Relaxed point defects in Ta6Ni16Ge3Ga4 (I4/mmm)

Each is one defect in a periodic cell, named by the atoms that it adds and removes. Nearby atoms may have rearranged, and its site needn't be the most stable one. Unless it was free, the lattice is the bulk crystal's, which may come from another functional.

One interstitial C atom (CGa8Ge6Ni32Ta12), relaxed in r2SCAN with the lattice free:
59
Lattice="-8.029 0 0 0 -8.029 0 0 0 11.3269" pbc="T T T"
Ta -6.418 -6.419 0.003
Ta -1.623 -6.419 0.003
Ge -4.02 -4.021 0.003
Ge -0.006 -4.021 0.003
Ta -6.418 -1.624 0.003
Ta -1.623 -1.624 0.003
Ge -4.02 -0.007 0.003
Ni -4.02 -5.917 1.331
Ni -5.916 -4.021 1.331
Ni -2.125 -4.021 1.331
Ni -4.02 -2.126 1.331
Ni -0.006 -5.384 1.86
Ni -0.006 -2.659 1.86
Ni -5.383 -0.007 1.86
Ni -2.658 -0.007 1.86
Ta -0.006 -0.007 2.284
Ga -6.021 -6.022 2.84
Ga -2.02 -6.022 2.84
Ga -6.021 -2.021 2.84
Ga -2.02 -2.021 2.84
Ta -4.02 -4.021 3.436
Ni -4.02 -6.719 3.776
Ni -6.718 -4.021 3.776
Ni -1.323 -4.021 3.776
Ni -4.02 -1.324 3.776
Ni -0.006 -6.147 4.325
Ni -0.006 -1.896 4.325
Ni -6.146 -0.007 4.325
Ni -1.895 -0.007 4.325
Ta -5.597 -5.598 5.666
Ta -2.443 -5.598 5.666
C -4.02 -4.021 5.666
Ge -0.006 -4.021 5.666
Ta -5.597 -2.444 5.666
Ta -2.443 -2.444 5.666
Ge -4.02 -0.007 5.666
Ge -0.006 -0.007 5.666
Ni -0.006 -6.147 7.008
Ni -0.006 -1.896 7.008
Ni -6.146 -0.007 7.008
Ni -1.895 -0.007 7.008
Ni -4.02 -6.719 7.556
Ni -6.718 -4.021 7.556
Ni -1.323 -4.021 7.556
Ni -4.02 -1.324 7.556
Ta -4.02 -4.021 7.896
Ga -6.021 -6.022 8.493
Ga -2.02 -6.022 8.493
Ga -6.021 -2.021 8.493
Ga -2.02 -2.021 8.493
Ta -0.006 -0.007 9.048
Ni -0.006 -5.384 9.472
Ni -0.006 -2.659 9.472
Ni -5.383 -0.007 9.472
Ni -2.658 -0.007 9.472
Ni -4.02 -5.917 10.002
Ni -5.916 -4.021 10.002
Ni -2.125 -4.021 10.002
Ni -4.02 -2.126 10.002
